Relaxed surfaces of Ba4InBi4 (P-43n)

Miller indices refer to the conventional cell with roughly a = 14.6 Å. A slab's termination, or an adsorbate's site, needn't be the most stable one. Unless it was free, the lattice is the bulk crystal's, which may come from another functional.

A (100) slab (32 Ba, 32 Bi and 8 In atoms), relaxed in r2SCAN with the first 34 atoms held:
72
Lattice="14.642 0 0 0 14.642 0 0 0 28.8246" pbc="T T F"
Bi 1.786 2.043 11.617
Bi 5.632 5.632 11.632
Bi 9.01 9.01 11.632
Bi 12.856 12.599 11.617
Bi 12.968 5.278 11.729
Bi 1.674 9.364 11.729
Ba 2.039 5.793 11.849
Ba 12.603 8.849 11.849
Ba 12.736 1.528 11.982
Bi 9.107 1.674 11.986
Ba 9.36 5.282 11.982
Ba 5.282 9.36 11.982
Bi 5.535 12.968 11.986
Ba 1.906 13.114 11.982
In 7.321 0 13.604
Bi 5.647 1.786 15.221
Ba 2.039 2.039 15.225
Ba 5.793 5.415 15.225
Ba 8.849 9.227 15.225
Ba 12.603 12.603 15.225
Bi 8.995 12.856 15.221
Ba 13.114 5.282 15.358
Ba 1.528 9.36 15.358
Bi 2.043 5.647 15.478
Bi 12.599 8.995 15.478
Bi 12.953 1.689 15.575
Bi 9.364 5.535 15.59
Bi 5.278 9.107 15.59
Bi 1.689 12.953 15.575
Ba 9.36 1.906 15.737
Ba 5.282 12.736 15.737
In 0 0 17.264
In 3.66 7.321 17.264
In 10.981 7.321 17.264
Bi 5.535 1.627 7.944
Bi 9.107 13.015 7.944
Ba 1.966 1.529 7.988
Ba 5.31 5.191 7.99
Ba 9.332 9.451 7.99
Ba 12.676 13.113 7.988
Bi 1.648 5.264 8.111
Ba 12.604 5.776 8.124
Ba 2.038 8.866 8.124
Bi 12.994 9.378 8.111
Bi 12.86 2.08 8.22
Bi 9.004 5.664 8.185
Bi 5.638 8.978 8.185
Bi 1.782 12.562 8.22
Ba 9.085 1.916 8.396
Ba 5.557 12.726 8.396
In 0.004 3.652 9.949
In 7.321 7.321 9.934
In 14.638 10.989 9.949
Ba 5.4 2.046 11.483
Ba 9.242 12.596 11.483
Ba 5.147 2.038 18.631
Ba 9.495 12.604 18.631
Bi 1.621 1.702 19.039
Bi 5.253 5.594 19.03
Bi 9.389 9.048 19.03
Bi 13.021 12.94 19.039
Ba 1.517 5.314 19.088
Bi 12.564 5.628 19.088
Bi 2.078 9.014 19.088
Ba 13.125 9.328 19.088
Ba 8.828 5.471 19.244
Ba 5.814 9.171 19.244
Ba 12.642 1.991 19.257
Ba 2 12.651 19.257
Bi 9.005 1.855 19.564
Bi 5.637 12.787 19.564
In 7.321 0 20.653

A (100) slab (32 Ba, 32 Bi and 8 In atoms), relaxed in r2SCAN with the first 22 atoms held:
72
Lattice="14.642 0 0 0 14.642 0 0 0 30.9536" pbc="T T F"
In 7.321 0 13.6
Bi 5.647 1.786 15.217
Ba 2.039 2.039 15.221
Ba 5.793 5.415 15.221
Ba 8.849 9.227 15.221
Ba 12.603 12.603 15.221
Bi 8.995 12.856 15.217
Ba 13.114 5.282 15.354
Ba 1.528 9.36 15.354
Bi 2.043 5.647 15.474
Bi 12.599 8.995 15.474
Bi 12.953 1.689 15.571
Bi 9.364 5.535 15.586
Bi 5.278 9.107 15.586
Bi 1.689 12.953 15.571
Ba 9.36 1.906 15.733
Ba 5.282 12.736 15.733
In 0 0 17.26
In 3.66 7.321 17.26
In 10.981 7.321 17.26
Ba 5.282 1.906 18.788
Ba 9.36 12.736 18.788
Bi 8.419 6.174 7.489
Bi 6.223 8.468 7.489
Ba 1.678 1.443 8.036
Bi 1.56 5.245 7.995
Bi 13.082 9.397 7.995
Ba 12.964 13.199 8.036
Ba 12.597 5.772 8.069
Ba 2.045 8.87 8.069
Bi 12.869 2.116 8.204
Ba 5.058 5.221 8.175
Ba 9.584 9.421 8.175
Bi 1.773 12.526 8.204
In 14.627 3.684 9.959
In 7.321 7.321 9.977
In 0.015 10.958 9.959
Bi 1.864 2.053 11.544
Bi 12.778 12.589 11.544
Bi 5.614 5.618 11.605
Bi 9.028 9.024 11.605
Ba 5.436 2.031 11.669
Bi 12.894 5.299 11.676
Bi 1.748 9.343 11.676
Ba 9.206 12.611 11.669
Ba 12.676 1.534 11.939
Bi 9.066 1.63 11.899
Ba 2 5.803 11.868
Ba 12.642 8.839 11.868
Bi 5.576 13.012 11.899
Ba 1.966 13.108 11.939
Ba 9.324 5.2 12.017
Ba 5.318 9.442 12.017
Bi 1.657 1.672 19.048
Bi 5.241 5.558 19.018
Bi 9.401 9.084 19.018
Bi 12.985 12.97 19.048
Ba 12.646 2.041 19.112
Ba 1.533 5.285 19.067
Ba 8.784 5.463 19.113
Bi 12.542 5.651 19.15
Bi 2.1 8.991 19.15
Ba 5.858 9.179 19.113
Ba 13.109 9.357 19.067
Ba 1.996 12.601 19.112
Bi 9.012 1.834 19.473
Bi 5.63 12.808 19.473
In 7.321 0 21.023
Ba 9.43 2.08 22.861
Ba 5.212 12.562 22.861
Bi 6.214 1.113 23.535
Bi 8.428 13.529 23.535

A (210) slab (64 Ba, 64 Bi and 16 In atoms), relaxed in r2SCAN with the first 56 atoms held:
144
Lattice="14.642 0 0 0 32.7404 0 0 0 29.4983" pbc="T T F"
In 7.321 22.918 12.272
Bi 12.856 17.233 12.831
Ba 9.227 17.366 12.769
Bi 12.968 0.763 12.881
Bi 2.043 8.973 12.931
Bi 1.689 25.437 12.901
Ba 9.36 0.539 12.998
Bi 9.364 9.124 12.981
Ba 5.282 25.678 13.023
Bi 8.995 25.164 13.147
Bi 5.632 1.008 13.154
Ba 5.793 8.851 13.252
Ba 13.114 9.029 13.312
Bi 5.535 17.068 13.326
Ba 2.039 0.886 13.396
Ba 12.603 25.281 13.371
Ba 1.906 17.137 13.455
In 7.321 3.274 13.909
Ba 2.039 5.662 14.423
Ba 12.603 14.008 14.448
Ba 1.906 22.151 14.364
Bi 5.535 22.22 14.493
Ba 13.114 30.259 14.507
Ba 5.793 30.438 14.567
Bi 5.632 5.54 14.665
Bi 8.995 14.125 14.672
Ba 9.36 6.009 14.821
Ba 5.282 13.61 14.796
Bi 9.364 30.165 14.838
Bi 12.968 5.785 14.938
Bi 1.689 13.851 14.918
Bi 2.043 30.315 14.888
Bi 12.856 22.055 14.988
Ba 9.227 21.923 15.05
In 7.321 16.37 15.546
Ba 12.603 2.252 16.128
Bi 9.01 2.519 16.175
Ba 9.36 10.878 16.162
Ba 12.736 18.503 16.188
Ba 1.528 26.85 16.212
Ba 2.039 10.361 16.272
Bi 9.107 18.565 16.32
Bi 5.278 27.171 16.335
Bi 12.953 10.83 16.428
Ba 5.415 19.19 16.417
Ba 8.849 26.79 16.391
Bi 1.674 2.59 16.536
Bi 5.647 10.47 16.5
Bi 1.786 19.061 16.485
Bi 12.599 27.12 16.485
Ba 5.282 2.362 16.645
In 0 4.911 17.183
In 0 13.096 17.183
In 0 21.281 17.183
In 3.66 29.466 17.183
In 10.981 29.466 17.183
Bi 8.832 26.965 7.97
Ba 12.492 26.949 8.127
Bi 9.643 11.26 8.179
Bi 2.311 10.724 8.266
Ba 13.408 10.667 8.29
Ba 6.012 10.921 8.303
Bi 1.54 26.76 8.252
Ba 5.271 26.616 8.469
Bi 8.687 14.091 8.695
In 7.802 29.39 8.96
Bi 1.42 15.42 9.619
Ba 1.505 7.288 9.728
Bi 5.388 7.616 9.677
Ba 9.313 23.876 9.697
Bi 9.099 31.788 9.667
Bi 1.732 32.1 9.727
Bi 12.524 7.574 9.764
Ba 1.967 23.392 9.789
Bi 12.905 23.875 9.836
Ba 12.409 15.125 9.863
Bi 5.602 23.478 9.945
Ba 12.76 31.535 9.93
Ba 8.906 7.116 10.063
Ba 5.533 32.208 10.052
Ba 5.132 15.245 10.193
In 0.292 1.613 10.604
In 10.936 9.913 10.598
In 0.249 17.813 10.577
In 0.014 26.126 10.647
In 3.683 9.803 10.651
Bi 5.642 28.889 11.081
Bi 1.543 4.09 11.207
Ba 5.227 4.344 11.3
Bi 1.695 20.177 11.278
Bi 9.059 20.674 11.449
Bi 12.925 28.415 11.371
Bi 12.696 12.119 11.451
Ba 5.363 20.184 11.529
Ba 2.006 28.911 11.45
Bi 8.94 3.961 11.57
Bi 5.274 12.122 11.572
Ba 1.568 12.405 11.651
Ba 12.736 20.754 11.741
Ba 12.588 4.316 11.784
Ba 8.83 12.385 11.753
Ba 9.386 28.356 11.812
Ba 5.432 7.101 17.63
Ba 5.27 23.896 17.559
Bi 1.868 7.16 17.743
Ba 8.827 32.066 17.843
Bi 9.202 7.637 17.901
Ba 12.782 7.748 17.856
Bi 5.64 15.756 17.887
Bi 1.741 23.598 17.856
Bi 12.55 31.851 17.92
Bi 12.902 15.315 18.044
Ba 1.973 15.783 17.998
Ba 1.49 32.038 18.005
Ba 9.307 15.134 18.107
Bi 5.241 31.808 18.057
Ba 12.618 23.93 18.227
Bi 8.994 23.606 18.36
In 7.268 9.672 18.893
Ba 9.251 4.456 19.191
Ba 5.29 12.581 19.315
Ba 9.378 20.296 19.345
Bi 2.061 28.765 19.536
Bi 1.636 12.282 19.563
Bi 13.199 20.385 19.554
Bi 9.353 28.904 19.551
Ba 12.581 12.135 19.716
Ba 2.255 20.638 19.709
Ba 5.803 28.58 19.706
Ba 2.242 4.379 19.777
Ba 13.115 28.768 19.8
Bi 13.14 4.606 19.863
Bi 8.935 11.872 19.94
Bi 5.837 20.404 19.868
In 6.878 22.959 20.449
Bi 5.839 5.142 20.543
Ba 1.866 8.921 20.692
Ba 1.98 25.511 20.818
Bi 5.789 8.133 21.138
Ba 9.467 25.758 21.083
Ba 9.524 8.55 21.248
Bi 13.135 7.268 21.335
Bi 5.737 25.388 21.297
Bi 13.088 25.622 21.274

A (110) slab (32 Ba, 32 Bi and 8 In atoms), relaxed in r2SCAN with the first 36 atoms held:
72
Lattice="14.642 0 0 0 20.7069 0 0 0 28.682" pbc="T T F"
Ba 2.039 2.428 12.548
Ba 9.36 7.926 12.548
Bi 5.647 13.061 12.634
Bi 12.968 17.999 12.634
In 7.321 0 12.816
Bi 5.632 2.389 12.816
Ba 9.36 2.883 12.816
Ba 2.039 7.47 12.816
Bi 12.953 7.965 12.816
In 0 10.353 12.816
Bi 12.953 12.742 12.816
Ba 2.039 13.237 12.816
Ba 9.36 17.824 12.816
Bi 5.632 18.318 12.816
Bi 12.968 2.708 12.997
Bi 5.647 7.646 12.997
Ba 9.36 12.781 13.083
Ba 2.039 18.279 13.083
Bi 9.01 0 15.204
Bi 1.689 10.353 15.204
Ba 5.282 10.621 15.243
Ba 13.114 15.436 15.203
Ba 5.793 15.624 15.203
Ba 12.603 20.439 15.243
In 0 2.588 15.404
Bi 1.786 4.916 15.364
Bi 9.107 5.438 15.364
In 7.321 7.765 15.404
Bi 1.674 0.182 15.523
Ba 5.415 4.815 15.47
Ba 12.736 5.539 15.47
Bi 8.995 10.172 15.523
Bi 9.364 15.451 15.546
Bi 2.043 15.609 15.546
Ba 5.282 0 15.699
Ba 12.603 10.353 15.699
Bi 5.467 12.958 8.075
Bi 12.788 18.103 8.075
Ba 2.156 13.003 8.278
Ba 9.477 18.057 8.278
In 7.749 12.903 9.795
In 0.428 18.158 9.795
Ba 5.197 0.043 10.195
Ba 12.518 10.31 10.195
Bi 8.994 10.359 10.171
Bi 1.673 20.701 10.171
Bi 8.931 0.091 10.344
Bi 1.61 10.263 10.344
Bi 9.202 15.336 10.322
Bi 1.881 15.724 10.322
Ba 12.844 15.339 10.405
Ba 5.523 15.721 10.405
Ba 12.686 0.119 10.505
Ba 5.365 10.234 10.505
Ba 9.475 2.717 17.368
Ba 2.154 7.637 17.368
Bi 12.803 2.628 17.615
Bi 5.482 7.725 17.615
Ba 1.588 12.901 17.808
Ba 8.909 18.159 17.808
In 11.016 15.432 17.944
In 3.695 15.628 17.944
Ba 8.836 12.721 18.003
Bi 5.267 13.118 17.997
Bi 12.588 17.942 17.997
Ba 1.515 18.34 18.003
Bi 12.644 12.975 18.111
Bi 5.323 18.085 18.111
Bi 2.165 15.547 20.429
Bi 9.486 15.513 20.429
Ba 5.882 15.549 20.541
Ba 13.203 15.511 20.541

A (111) slab (64 Ba, 64 Bi and 16 In atoms), relaxed in r2SCAN with the first 72 atoms held:
144
Lattice="20.7069 0 0 10.3534 17.9327 0 0 0 32.4884" pbc="T T F"
Ba 23.135 7.488 12.127
Ba 15.624 12.086 12.127
Ba 23.361 16.291 12.127
In 5.177 0 12.844
In 18.119 4.483 12.844
In 7.765 13.45 12.844
Bi 2.73 1.366 13.713
Bi 18.158 1.681 13.713
Bi 10.353 5.978 13.656
Bi 10.172 14.885 13.713
Bi 7.623 1.275 13.843
Bi 15.791 5.964 13.843
Bi 7.646 10.693 13.843
Bi 20.525 5.781 13.908
Bi 26.145 14.885 13.908
Bi 15.451 15.2 13.908
Bi 18.318 10.576 13.983
Bi 23.095 10.576 13.983
Bi 20.707 14.713 13.983
Bi 12.902 1.38 14.14
Bi 5.097 6.069 14.14
Bi 13.061 10.483 14.14
In 20.707 11.955 14.958
Ba 0 0 15.653
Ba 7.966 4.29 15.763
Ba 13.008 4.754 15.763
Ba 10.086 8.888 15.763
Ba 23.094 4.182 15.917
Ba 12.781 13.775 15.917
Ba 26.245 17.909 15.917
Ba 15.892 8.866 16.025
Ba 25.789 9.33 16.025
Ba 20.439 17.669 16.025
Ba 20.707 8.626 16.135
Ba 17.824 13.62 16.135
Ba 23.59 13.62 16.135
Ba 5.082 0.131 16.354
Ba 18.052 4.336 16.354
Ba 7.926 13.466 16.354
In 12.942 1.494 17.071
In 5.177 5.978 17.071
In 12.942 10.461 17.071
Bi 10.535 2.93 17.94
Bi 7.623 7.344 17.94
Bi 12.902 7.659 17.94
Bi 20.707 11.955 17.883
Bi 15.269 2.93 18.135
Bi 5.256 3.244 18.135
Bi 23.437 7.252 18.07
Bi 10.535 11.759 18.135
Bi 15.269 11.942 18.07
Bi 23.414 16.671 18.07
Bi 20.707 2.758 18.209
Bi 12.742 16.554 18.209
Bi 28.672 16.554 18.209
Bi 18.158 7.357 18.367
Bi 25.963 12.047 18.367
Bi 17.999 16.461 18.367
In 0 0 19.185
Ba 10.353 5.978 19.88
Ba 23.094 10.268 19.99
Ba 18.052 10.731 19.99
Ba 20.974 14.866 19.99
Ba 7.926 1.819 20.143
Ba 15.168 5.954 20.143
Ba 7.966 10.159 20.143
Ba 20.974 5.714 20.252
Ba 15.168 14.844 20.252
Ba 25.978 15.307 20.252
Ba 2.883 1.665 20.362
Ba 17.824 1.665 20.362
Ba 10.353 14.603 20.362
Bi 11.641 2.054 8.103
Bi 6.312 6.824 8.103
Bi 13.107 9.054 8.103
Ba 7.913 1.49 8.265
Ba 15.46 6.108 8.265
Ba 7.687 10.335 8.265
In 24.029 6.712 8.597
In 14.505 11.7 8.597
In 23.587 17.454 8.597
Bi 21.29 6.188 9.17
Bi 15.421 14.333 9.17
Bi 25.41 15.344 9.17
Bi 12.724 4.374 9.741
Bi 7.779 4.727 9.741
Bi 10.557 8.832 9.741
Bi 5.232 0.038 9.894
Bi 18.058 4.512 9.894
Bi 25.663 8.93 9.876
Bi 15.609 9.175 9.876
Bi 7.77 13.383 9.894
Bi 20.848 17.76 9.876
In 10.353 5.978 10.521
Ba 21.084 3.382 11.251
Ba 13.094 15.915 11.251
Ba 27.943 16.568 11.251
Ba 18.319 7.69 11.748
Ba 20.707 11.955 11.694
Ba 25.595 12.02 11.748
Ba 18.207 16.156 11.748
Ba 15.177 2.974 11.915
Ba 5.341 3.302 11.915
Ba 10.543 11.656 11.915
Ba 10.405 2.719 12.089
Ba 7.505 7.562 12.089
Ba 13.15 7.652 12.089
Bi 0 0 12.39
Ba 12.841 1.486 20.478
Ba 5.219 6.069 20.478
Ba 12.999 10.378 20.478
In 18.123 7.476 21.494
In 25.877 11.957 21.494
In 18.12 16.432 21.494
Bi 20.543 8.938 22.235
Bi 23.402 13.322 22.235
Bi 18.176 13.606 22.235
Bi 0 0 22.293
Bi 18.042 4.685 22.418
Bi 15.773 8.995 22.378
Bi 25.737 9.163 22.378
Bi 28.335 13.282 22.418
Bi 20.61 17.708 22.378
Bi 15.743 17.898 22.418
Bi 12.703 4.559 22.598
Bi 7.95 4.652 22.598
Bi 10.407 8.722 22.598
Bi 15.453 0.136 22.808
Bi 2.745 4.483 22.808
Bi 12.863 13.315 22.808
Ba 20.707 11.955 23.7
Ba 20.618 3.043 23.876
Ba 23.126 7.651 23.924
Ba 15.77 12.012 23.924
Ba 23.225 16.202 23.924
Ba 28.469 16.334 23.876
Ba 13.034 16.488 23.876
Ba 10.269 2.614 24.128
Ba 5.421 2.907 24.058
Ba 15.479 3.241 24.058
In 10.353 5.978 24.075
Ba 13.309 7.586 24.128
Ba 7.483 7.733 24.128
Ba 10.161 11.785 24.058
